Relaxed structures: amorphous Hf75Y10La8Al7 oxide

A learned potential made each cell by melting and quenching, and DFT then relaxed it at 0 K.

A cell of the glass, with its volume free (Al2Hf26La3O64Y3), relaxed in r2SCAN+rVV10:
98
Lattice="10.8385 0 0 0 10.8385 0 0 0 10.8385" pbc="T T T"
O 10.512 3.648 0.102
La 4.275 10.421 0.221
O 5.128 2.028 0.271
Al 7.483 9.583 0.254
La 6.571 6.53 0.495
O 1.348 6.131 0.752
Hf 10.32 7.446 0.783
O 8.485 8.266 0.751
O 0.844 9.254 0.896
O 7.557 4.093 1.128
O 6.821 -0.001 1.239
Hf 6.826 1.932 1.362
Hf 3.312 5.985 1.642
O 1.067 2.356 1.739
O 4.66 4.358 1.655
O 4.684 7.493 1.747
Hf 0.597 4.438 1.79
O 9.902 5.802 2.215
O 3.109 10.263 2.317
O 10.395 8.302 2.605
O 2.35 4.536 2.805
O 7.46 6.375 2.76
O 2.307 7.541 2.903
O 8.11 2.311 2.959
Hf 8.377 4.37 2.981
Hf 1.273 9.368 2.976
O 5.432 1.798 3.248
O 10.405 3.691 3.51
O 5.424 9.72 3.517
Hf 4.31 3.764 3.634
Hf 4.133 8.13 3.556
O 0.587 0.284 3.758
Hf 0.981 2.149 3.761
O 2.988 2.075 3.911
O 6.434 4.149 3.891
O 4.505 5.982 3.918
Hf 9.419 7.203 3.903
Hf 3.986 0.3 3.951
Hf 6.574 6.22 4.615
Hf 7.056 1.995 4.663
O 7.825 8.179 4.739
O 2.822 9.497 4.681
O 7.552 0.051 4.844
O 8.553 5.469 4.761
O 0.047 6.345 5.039
O 10.475 8.908 4.965
Al 6.28 9.489 5.129
O 5.331 7.867 5.245
O 3.37 4.165 5.464
O 8.296 3.059 5.822
O 4.935 10.701 5.797
O 0.806 2.603 5.876
O 5.64 2.589 6.019
Hf 8.887 9.753 5.954
Y 10.081 4.46 6.114
O 6.146 5.316 6.39
Y 4.09 6.135 6.393
Hf 0.465 7.702 6.428
O 2.381 7.492 6.722
O 7.042 9.448 6.832
O 9.574 0.525 6.962
O 2.844 1.082 6.951
Hf 2.749 3.231 7.114
Y 3.278 9.452 7.15
Hf 0.692 1.04 7.333
O 9.494 8.321 7.275
Hf 5.075 1.178 7.432
Hf 7.092 3.779 7.389
O 8.541 5.245 7.551
O 1.083 9.862 7.553
O 0.18 6.081 7.679
O 4.666 7.762 7.874
O 6.904 1.655 8.031
O 3.157 4.962 7.994
O 1.211 2.715 8.409
O 9.03 3.019 8.446
O 4.271 2.722 8.459
Hf 6.216 8.744 8.529
Hf 9.204 6.803 8.594
O 4.874 10.417 8.617
Hf 8.623 1.024 8.868
O 7.304 7.177 9.029
O 10.705 0.732 9.343
La 2.188 6.534 9.27
O 6.563 4.223 9.432
O 2.708 8.86 9.501
O 7.93 10.089 9.467
O 10.783 7.954 9.66
Hf 1.005 9.78 9.814
Hf 8.631 3.924 10.198
Hf 4.524 3.776 10.285
O 2.22 0.543 10.38
O 9.216 5.907 10.438
Hf 1.179 2.251 10.474
O 2.55 3.648 10.628
O 4.13 5.851 10.559
O 5.95 8.792 10.602
O 8.226 1.904 10.682

A cell of the glass, with its volume free (Al3Hf26La3O67Y4), relaxed in r2SCAN+rVV10:
103
Lattice="10.8877 0 0 0 10.8877 0 0 0 10.8877" pbc="T T T"
Hf 5.673 0.02 0.094
O 5.847 6.801 0.152
O 9.74 1.291 0.298
Y 7.607 8.079 0.44
O 9.925 3.889 0.459
Hf 2.593 5.28 0.509
O 4.366 3.994 0.551
O 9.473 6.562 0.602
Hf 0.259 7.757 0.613
O 2.163 9.887 0.802
Y 4.024 8.229 0.988
O 7.566 0.531 1.131
Hf 0.338 2.4 1.112
O 7.476 3.941 1.06
O 5.842 9.361 1.459
O 1.977 3.566 1.555
Hf 9.538 10.613 1.648
O 1.614 6.755 1.728
Hf 3.807 2.285 1.816
Y 5.855 5.082 1.986
O 3.937 6.133 2.012
O 5.206 0.851 2.052
Hf 9.051 4.856 2.142
O 7.589 6.442 2.243
O 0.252 0.775 2.318
O 0.025 9.049 2.286
O 8.2 9.129 2.47
Hf 1.749 10.184 2.759
O 2.593 1.197 2.894
O 10.017 3.162 2.944
O 3.149 8.716 3.026
Hf 6.691 10.741 3.058
O 4.728 3.434 3.152
O 9.939 6.188 3.46
O 8.793 0.424 3.586
Hf 2.747 6.752 3.583
O 7.76 4.249 3.744
Hf 8.464 7.576 3.724
O 6.685 1.637 4.175
Hf 8.642 2.368 4.37
O 1.961 5.053 4.467
O 5.913 9.612 4.505
Al 5.294 2.587 4.594
La 1.542 2.477 4.712
O 6.866 6.971 4.747
O 1.424 7.684 4.834
O 1.357 10.39 4.75
O 4.204 6.796 5.015
O 3.993 1.692 5.323
Y 0.159 6.068 5.383
O 9.411 8.153 5.453
O 10.261 2.142 5.589
O 5.507 3.98 5.63
Hf 7.245 5.01 5.624
Hf 5.474 8.211 5.815
Al 1.863 9.059 5.787
La 10.052 10.454 5.755
O 9.043 5.738 6.14
O 8.047 3.258 6.203
La 3.741 5.081 6.529
O 3.482 9.353 6.454
O 8.273 0.709 6.565
O 1.759 1.319 6.652
Hf 3.664 0.554 6.904
O 1.645 4.057 6.976
O 7.053 8.762 6.96
O 6.698 6.228 7.159
O 0.816 9.145 7.19
Hf 8.563 7.373 7.312
O 2.192 6.757 7.503
O 5.451 0.233 7.713
Hf 9.101 2.353 7.678
O 4.708 7.653 7.891
O 9.233 9.293 8.039
Hf 7.298 10.507 8.022
O 10.647 0.939 8.177
O 3.501 2.116 8.236
O 10.282 6.328 8.238
Hf 1.393 2.27 8.402
Hf 1.214 5.377 8.534
O 10.7 3.651 8.642
O 5.106 4.67 8.65
Hf 2.912 8.411 8.629
O 2.235 10.524 8.731
Hf 0.004 9.914 8.948
O 8.17 1.2 9.031
Hf 5.806 6.458 9.051
O 8.239 3.745 9.166
O 7.915 6.743 9.313
Hf 4.524 3.057 9.645
O 2.501 4.081 9.579
O 1.113 8.336 9.738
Hf 9.44 5.25 9.794
O 6.91 9.708 9.87
O 3.316 6.852 10.097
O 4.129 9.658 10.117
O 6.116 2.002 10.269
Al 2.663 0.08 10.396
O 1.378 1.497 10.396
O 0.719 5.741 10.474
O 3.864 1.299 10.843
Hf 8.054 2.349 10.765
O 9.846 9.368 10.815

A cell of the glass, with its volume free (Al2Hf26La3O64Y3), relaxed in r2SCAN+rVV10:
98
Lattice="10.8566 0 0 0 10.8566 0 0 0 10.8566" pbc="T T T"
O 0.428 2.251 0.115
Hf 6.855 2.854 0.217
O 3.08 3.971 0.17
Hf 1.727 8.327 0.175
O 5.382 7.091 0.256
Al 4.679 8.742 0.318
Hf 9.966 3.89 0.495
O 3.095 1.184 0.822
O 8.708 5.503 0.803
O 7.858 0.258 0.958
Y 10.167 0.5 1.044
O 4.986 10.352 1.122
Hf 1.826 5.265 1.195
O 7.918 8.074 1.207
O 0.848 9.764 1.223
O 3.429 8.222 1.455
O 8.503 2.732 1.616
O 1.007 7.069 1.587
O 5.653 2.784 2.011
O 0.261 4.434 2.072
Hf 4.421 1.042 2.407
La 9.742 6.881 2.416
O 3.359 5.461 2.54
Y 7.365 9.62 2.661
O 0.821 0.946 2.831
Hf 4.12 7.36 3.143
O 9.664 9.809 3.123
O 3.279 2.694 3.226
Hf 7.467 2.258 3.31
O 5.764 5.981 3.284
Hf 0.931 9.763 3.293
O 6.214 0.628 3.364
Hf 4.672 4.187 3.534
O 5.468 8.799 3.604
O 2.503 8.522 3.768
O 9.221 5.115 3.934
O 3.682 0.305 4.102
O 8.21 7.612 4.179
Hf 1.823 1.772 4.33
O 6.666 3.799 4.267
O 0.164 8.171 4.496
O 8.628 1.519 4.588
Hf 7.373 5.765 4.556
O 3.658 6.599 5.017
O 0.375 2.972 5.146
O 7.476 9.973 5.055
Hf 5.293 10.109 5.143
O 1.225 10.748 5.087
Hf 9.316 9.08 5.177
O 4.243 4.069 5.498
Hf 10.346 4.718 5.577
Hf 2.012 7.714 5.576
O 0.93 5.991 5.914
O 5.821 0.989 6.081
O 6.241 6.448 6.066
O 3.602 9.271 6.116
Hf 7.826 0.752 6.373
O 2.313 1.749 6.413
O 8.494 5.408 6.38
O 9.679 10.622 6.561
Hf 4.49 5.708 6.715
Hf 2.199 10.636 6.913
O 8.705 2.457 6.995
O 9.188 8.133 7.017
O 1.109 8.853 7.041
O 6.071 8.901 6.96
Y 10.84 1.997 7.186
La 4.453 2.446 7.414
O 3.108 7.159 7.418
O 10.523 4.165 7.595
Hf 7.429 7.295 7.561
O 6.173 4.056 7.656
Hf 8.097 4.088 7.991
O 3.961 10.775 8.027
Hf 4.449 8.694 8.052
O 0.775 0.216 8.276
O 7.613 0.29 8.311
O 3.553 4.691 8.295
Hf 10.375 9.437 8.305
La 1.163 5.936 8.449
O 5.36 6.756 8.524
O 8.062 5.9 8.922
O 2.955 1.872 9.261
O 7.786 8.275 9.373
O 0.429 8.022 9.496
O 5.581 9.525 9.731
O 8.47 3.237 9.877
O 5.782 1.567 10.025
Hf 4.366 5.452 10
O 3.257 9.21 9.966
Hf 7.548 10.226 9.983
O 9.631 10.277 9.989
Hf 4.142 0.379 10.073
O 0.472 4.95 10.385
O 2.673 6.483 10.405
Al 2.21 2.42 10.745
O 6.125 4.652 10.678
Hf 7.359 6.685 10.716

A cell of the glass, with its volume free (Al2Hf26La2O64Y4), relaxed in r2SCAN+rVV10:
98
Lattice="10.7772 0 0 0 10.7772 0 0 0 10.7772" pbc="T T T"
Hf 7.859 1.424 0.155
O 9.86 1.512 0.664
O 4.727 1.86 0.842
Hf 7.665 8.979 0.771
O 5.671 8.666 0.923
O 10.653 6.885 0.96
O 3.283 9.251 1.028
O 0.244 9.617 1.212
O 6.906 0.081 1.278
O 3.927 5.054 1.297
O 7.636 6.751 1.322
O 10.619 4.079 1.369
Hf 1.659 8.198 1.431
Hf 4.756 10.666 1.422
O 7.521 2.827 1.519
O 1.822 2.497 1.594
Hf 1.906 4.646 2.136
Y 5.167 3.496 2.24
O 8.836 8.759 2.396
Y 9.53 2.612 2.564
O 2.481 6.724 2.613
Hf 9.381 6.712 2.582
O 3.172 0.442 2.669
La 5.067 7.102 2.885
O 0.415 5.784 3.275
O 5.288 9.901 3.314
O 3.163 3.67 3.412
O 8.78 4.907 3.38
Hf 2.07 1.933 3.541
O 6.038 5.163 3.463
O 1.55 9.067 3.471
Hf 10.272 9.715 3.578
O 0.224 0.872 3.782
O 0.571 3.346 3.828
O 5.865 2.574 4.103
O 10.23 7.73 4.238
O 8.599 10.776 4.248
Hf 3.394 9.994 4.347
O 6.854 7.915 4.492
Hf 1.502 7.117 4.561
O 3.503 7.87 4.642
Hf 7.177 4.053 4.668
Hf 6.777 10.022 4.748
O 8.883 2.786 4.796
Hf 10.266 4.618 4.85
O 3.357 1.272 5.014
O 1.178 5.383 5.623
Hf 9.877 1.197 5.806
O 8.12 5.56 5.8
O 5.008 9.634 5.831
O 10.464 9.897 5.775
Hf 4.936 2.165 5.902
O 6.516 0.864 6.003
O 2.544 9.892 6.131
O 6.194 3.786 6.445
O 5.051 6.602 6.387
Hf 7.022 7.252 6.379
O 0.836 1.72 6.619
O 7.548 9.228 6.624
O 1.785 7.547 6.652
O 3.709 3.628 6.771
O 9.979 4.014 6.808
Hf 3.813 8.312 6.755
O 9.002 7.316 7.273
Hf 9.498 9.3 7.367
O 9.009 0.466 7.473
La 1.498 3.951 7.573
Hf 4.916 4.981 7.61
O 4.46 1.133 7.726
Y 2.208 0.422 7.823
Hf 8.969 5.386 7.795
Y 6.302 10.621 7.956
O 6.871 5.801 8.126
O 5.323 8.551 8.222
O 3.104 5.879 8.446
O 0.11 5.946 8.597
Hf 1.479 7.439 8.593
O 2.841 9.029 8.567
O 10.757 8.862 8.98
O 6.666 1.685 9.348
O 2.58 2.243 9.315
O 10.726 3.416 9.412
O 4.762 4.087 9.518
Hf 4.597 2.039 9.627
O 0.842 0.43 9.67
O 7.625 8.018 9.749
O 8.638 5.11 9.844
Hf 4.269 8.542 10.02
O 4.745 10.589 10.046
Hf 6.987 6.283 10.2
O 4.988 6.588 10.218
Al 3.539 5.436 10.321
O 8.713 10.277 10.298
Al 10.481 10.102 10.369
Hf 10.573 5.158 10.525
O 2.442 7.319 10.464
Hf 0.915 2.208 10.611
O 1.858 4.77 10.732

A cell of the glass, with its volume free (Al3Hf26La3O67Y4), relaxed in r2SCAN+rVV10:
103
Lattice="11.0144 0 0 0 11.0144 0 0 0 11.0144" pbc="T T T"
O 7.543 2.733 0.222
O 10.427 1.017 0.33
Hf 0.716 7.643 0.268
O 5.35 9.781 0.393
O 4.639 1.775 0.634
Hf 6.913 4.693 0.552
La 4.219 7.592 0.725
O 3.219 4.369 0.853
O 0.281 5.831 1.179
O 0.387 3.339 1.305
O 0.387 9.376 1.33
Hf 4.015 0.069 1.398
O 8.136 5.826 1.56
O 2.035 0.144 1.846
O 2.082 7.633 1.762
Y 7.08 10.194 1.853
O 5.87 3.916 2.067
Hf 10.366 1.823 2.254
O 8.837 8.97 2.312
O 6.32 8.13 2.393
O 8.626 0.851 2.601
O 3.968 9.269 2.591
O 4.416 6.158 2.706
Hf 3.891 4.195 2.753
O 5.494 0.536 2.939
Hf 0.225 4.755 2.901
Hf 8.148 7.255 2.937
O 9.517 3.403 3.026
Hf 1.836 9.256 2.953
O 9.848 6.064 3.465
La 7.27 2.788 3.574
O 2.123 5.081 3.618
O 0.276 1.023 3.778
O 3.117 2.453 3.822
Hf 4.842 7.713 3.852
Y 9.528 10.292 3.974
O 0.259 9.072 4.171
O 7.22 10.086 4.44
Al 1.925 1.261 4.484
O 6.795 6.965 4.548
O 2.749 8.003 4.486
O 2.683 10.653 4.469
O 5.35 3.928 4.597
Hf 5.445 10.988 4.873
O 9.156 7.876 5.044
O 0.011 4.286 5.086
O 4.408 6.274 5.408
Hf 9.742 5.712 5.459
Hf 2.332 6.102 5.517
O 5.038 9.075 5.504
O 6.618 1.457 5.639
O 8.011 4.508 5.572
Hf 6.163 5.416 5.709
O 0.446 6.79 5.834
Al 10.796 8.409 5.787
Hf 2.974 9.362 6.128
O 1.724 1.828 6.168
Y 7.436 8.631 6.176
O 9.418 10.545 6.181
La 3.995 2.846 6.288
O 4.041 0.364 6.54
O 0.957 9.547 6.593
O 2.409 4.467 6.662
O 9.3 2.501 6.86
Hf 8.11 0.82 7.013
O 2.774 7.432 7.006
Y 0.508 3.322 7.07
O 7.123 6.749 7.348
O 6.043 4.395 7.467
O 9.677 5.293 7.51
O 9.813 8.293 7.5
O 6.986 10.21 7.627
Hf 8.145 3.925 7.78
Hf 10.79 10.115 8.108
O 3.168 9.486 8.18
Hf 3.226 0.394 8.611
O 7.376 2.129 8.59
Al 3.299 7.695 8.649
O 9.32 0.342 8.667
O 3.761 2.433 8.838
Hf 9.008 6.948 8.795
O 1.116 0.48 8.915
O 3.841 5.827 8.962
Hf 5.884 6.047 8.964
O 5.085 8.022 9.067
O 5.172 0.3 9.152
O 1.401 4.052 9.403
O 7.806 5.248 9.446
O 9.693 3.333 9.549
Hf 6.349 9.656 9.526
O 7.821 8.258 9.683
Hf 3.38 4.141 9.921
O 0.136 9.241 9.874
O 5.484 3.996 10.039
O 10.51 6.405 9.966
Hf 5.809 1.959 10.104
O 2.339 7.606 10.141
Hf 8.852 1.552 10.184
Hf 10.971 4.477 10.624
O 2.976 10.804 10.583
O 7.351 0.197 10.665
O 5.916 6.304 10.951
Hf 0.998 10.778 10.997

A cell of the glass, with its volume free (Al2Hf26La3O64Y3), relaxed in r2SCAN+rVV10:
98
Lattice="10.5916 0 0 0 10.5916 0 0 0 10.5916" pbc="T T T"
O 8.412 5.179 0.02
O 10.434 0.712 0.079
O 2.143 8.514 0.229
O 1.203 3.214 0.273
Hf 9.187 9.552 0.327
Hf 9.712 3.53 0.375
O 10.112 7.658 0.496
O 7.978 2.482 0.59
O 2.594 0.57 0.739
O 3.395 4.513 0.827
La 5.91 4.424 0.882
O 5.529 1.924 0.99
Hf 6.273 8.273 1.377
O 10.341 4.986 1.612
Hf 9.001 6.521 1.726
O 6.961 6.397 1.849
Hf 0.762 0.81 1.939
Hf 4.08 0.97 1.956
Hf 1.681 4.248 2.045
O 8.256 8.526 2.009
O 9.429 0.037 2.147
Hf 2.582 8.285 2.201
O 10.29 2.569 2.266
O 1.89 6.318 2.366
O 4.613 7.486 2.37
O 5.852 10.055 2.372
La 7.562 1.336 2.635
O 0.954 9.396 2.582
O 2.907 2.544 2.692
O 3.515 9.965 3.066
O 5.263 4.648 3.172
O 9.99 6.962 3.421
O 5.185 1.557 3.796
O 7.987 3.523 3.791
Y 9.684 9.167 3.845
O 0.853 4.322 3.931
O 0.867 1.181 4.059
Hf 4.665 6.435 4.109
Hf 4.208 3.287 4.153
Hf 1.061 6.348 4.346
O 2.817 7.543 4.305
Hf 9.993 2.948 4.395
O 3.136 5.061 4.503
Hf 5.113 10.172 4.489
O 8.844 1.179 4.595
O 7.262 9.707 4.673
O 6.587 6.246 5.005
O 5.04 8.283 5.168
Hf 7.342 4.394 5.463
O 0.852 8.311 5.463
O 9.39 4.607 5.622
O 8.952 7.838 5.604
O 3.205 10.313 5.641
O 2.991 2.625 5.79
O 5.221 3.935 5.833
Hf 1.586 1.088 5.907
Hf 7.035 8.042 5.9
Hf 2.898 8.395 6.223
O 5.859 0.353 6.316
Hf 7.952 0.585 6.285
O 0.128 2.538 6.33
O 1.194 5.718 6.342
O 7.354 2.581 6.484
O 10.227 10.544 6.536
Hf 2.92 4.63 6.567
O 3.832 6.502 6.625
Hf 10.149 8.577 7.085
O 7.856 9.35 7.381
La 4.884 2.098 7.468
Hf 10.368 4.682 7.461
O 7.942 4.759 7.656
O 6.45 7.361 7.77
O 1.609 3.763 7.904
O 1.604 8.373 7.879
O 4.268 8.768 7.911
O 2.069 0.781 7.977
O 9.696 6.774 8.107
Al 7.902 2.976 8.187
O 8.243 1.165 8.277
O 4.001 4.482 8.328
Y 10.502 1.106 8.556
Hf 4.549 6.735 8.577
O 9.602 3.235 8.865
Hf 6.358 9.357 8.897
Hf 7.817 6.288 9.039
O 6.409 2.907 9.138
O 10.2 9.296 9.089
O 5.241 0.477 9.234
O 2.773 6.493 9.45
Y 3.068 9.971 9.402
O 0.531 5.393 9.534
Hf 0.879 7.415 9.602
Hf 2.372 4.493 9.667
O 5.935 5.831 9.696
O 7.67 8.097 10.063
Al 6.626 1.497 10.218
O 5.104 8.419 10.252
O 7.342 10.446 10.52
